Relaxed point defects in PtAsP (P213)

Each is one defect in a periodic cell, named by the atoms that it adds and removes. Nearby atoms may have rearranged, and its site needn't be the most stable one. Unless it was free, the lattice is the bulk crystal's, which may come from another functional.

One interstitial Pt atom (As16P16Pt17, charge +3, atomic moments summing to 0.8 μB), loosely relaxed in r2SCAN:
49
Lattice="5.8661 -5.8661 -5.8661 5.8661 5.8661 -5.8661 5.8661 -5.8661 5.8661" pbc="T T T"
Pt 11.658 -2.829 -8.865
P 9.443 -2.301 -8.159
As 11.035 0.554 -8.102
As 12.421 -2.268 -6.553
P 8.165 0.69 -6.613
Pt 8.916 -3.082 -5.985
Pt 14.722 -3.018 -5.935
Pt 5.914 0.186 -5.892
Pt 5.942 -5.837 -5.823
Pt 11.799 -5.826 -5.81
P 11.099 -3.614 -5.209
As 9.528 -0.638 -5.236
Pt 7.292 -1.611 -4.407
As 8.158 2.329 -3.668
P 12.419 -6.571 -3.647
P 6.552 -6.547 -3.624
As 13.982 -3.646 -3.636
P 6.575 0.245 -3.589
As 8.189 -3.692 -3.531
Pt 11.698 -2.89 -3.01
Pt 8.774 -6.001 -2.886
Pt 14.606 -5.968 -2.907
Pt 5.722 -3.089 -2.946
Pt 8.862 -0.03 -2.845
P 9.49 -8.168 -2.253
As 11.073 -5.226 -2.328
P 3.596 -2.333 -2.296
P 9.52 -2.284 -2.24
As 5.032 0.804 -2.108
As 12.334 -8.199 -0.704
P 8.163 -5.227 -0.676
As 6.531 -2.283 -0.727
As 12.435 -2.26 -0.715
P 2.277 0.611 -0.678
P 8.159 0.65 -0.66
Pt 3.012 -3.001 -0.103
Pt 8.841 -2.997 -0.083
Pt 5.968 -5.834 0.042
As 9.507 -6.542 0.648
P 5.231 -3.611 0.625
P 11.043 -3.509 0.619
P 11.008 -9.556 0.675
As 3.631 -0.713 0.655
As 9.478 -0.699 0.663
P 6.574 -6.561 2.234
As 8.13 -3.647 2.215
Pt 5.819 -2.912 2.831
Pt 8.755 -5.964 2.958
As 5.28 -5.214 3.594

Pt in place of one P atom (As36P35Pt37, charge +1), loosely relaxed in r2SCAN:
108
Lattice="0 -5.8661 -11.7322 -11.7322 0 5.8661 -5.8661 11.7322 0" pbc="T T T"
As -3.604 -3.602 -9.472
P -5.207 -0.656 -9.463
As -3.614 2.266 -9.46
P -5.204 5.214 -9.453
Pt -5.92 -2.878 -8.864
Pt -5.926 2.992 -8.848
Pt -8.851 5.816 -8.752
Pt -8.854 -0.051 -8.743
Pt -2.991 -0.049 -8.747
As -6.529 -5.199 -8.138
P -8.13 -2.267 -8.147
P -2.275 -2.265 -8.147
As -6.537 0.669 -8.126
P -8.141 3.6 -8.141
As -6.539 6.542 -8.121
As -5.179 -2.255 -6.562
P -9.449 -5.196 -6.522
As -11.054 -2.261 -6.536
P -9.466 0.667 -6.533
P -3.592 0.668 -6.53
As -11.066 3.6 -6.536
As -5.198 3.597 -6.53
P -9.457 6.53 -6.536
Pt -8.729 -2.98 -5.916
Pt -2.868 -2.983 -5.938
Pt -14.618 2.885 -5.912
Pt -8.748 2.878 -5.925
Pt -11.67 -5.802 -5.803
Pt -11.688 0.058 -5.816
Pt -5.805 0.06 -5.817
Pt -11.672 5.916 -5.824
Pt -5.819 5.911 -5.805
P -12.387 -3.586 -5.2
P -6.478 -3.604 -5.236
As -14.004 -0.671 -5.196
As -8.131 -0.653 -5.2
As -2.268 -0.668 -5.203
P -12.401 2.273 -5.204
P -6.525 2.27 -5.2
As -13.995 5.196 -5.19
As -8.137 5.193 -5.205
P -6.526 8.134 -5.198
As -9.486 -3.616 -3.611
P -5.179 -0.655 -3.615
P -11.095 -0.616 -3.607
As -9.493 2.334 -3.608
As -3.599 2.261 -3.595
P -11.069 5.211 -3.604
P -5.208 5.2 -3.592
As -9.396 8.123 -3.627
Pt -5.792 -2.914 -3.063
Pt -11.79 -2.864 -2.979
Pt -11.801 2.998 -2.984
Pt -5.912 2.98 -2.981
Pt -5.921 8.856 -2.974
Pt -2.979 -0.047 -2.88
Pt -8.921 0.067 -2.918
Pt -14.715 5.816 -2.863
Pt -8.844 5.814 -2.876
Pt -8.141 -2.279 -2.27
As -6.545 0.65 -2.273
As -12.421 0.679 -2.251
P -14.01 3.595 -2.266
P -8.123 3.605 -2.262
As -12.383 6.538 -2.258
As -6.53 6.528 -2.251
P -8.126 9.475 -2.261
As -11.061 -2.258 -0.651
P -9.475 0.687 -0.652
P -3.594 0.664 -0.66
As -11.068 3.603 -0.664
As -5.192 3.6 -0.664
P -9.458 6.529 -0.653
As -11.084 9.453 -0.682
As -5.201 9.476 -0.656
P -15.336 6.505 -0.613
P -3.595 6.532 -0.649
Pt -2.877 2.881 -0.052
Pt -5.819 0.044 0.047
Pt -14.612 2.876 -0.046
Pt -8.748 2.888 -0.048
Pt -8.749 8.745 -0.049
Pt -11.683 0.062 0.062
Pt -11.677 5.915 0.059
Pt -5.813 5.922 0.06
Pt -14.651 8.68 0.078
As -8.147 -0.681 0.662
P -12.397 2.273 0.668
P -6.53 2.266 0.658
As -13.993 5.177 0.686
As -8.132 5.197 0.674
P -12.394 8.121 0.686
P -6.532 8.14 0.669
As -8.131 11.064 0.667
P -11.07 -0.652 2.272
As -9.467 2.263 2.27
P -11.068 5.204 2.27
As -15.342 8.11 2.342
As -9.47 8.129 2.269
P -11.069 11.068 2.262
Pt -11.781 2.985 2.881
Pt -11.781 8.849 2.886
Pt -8.85 -0.048 2.992
Pt -14.721 5.798 3.004
As -12.396 0.669 3.613
P -13.995 3.589 3.598
As -12.401 6.525 3.605
P -13.992 9.471 3.604
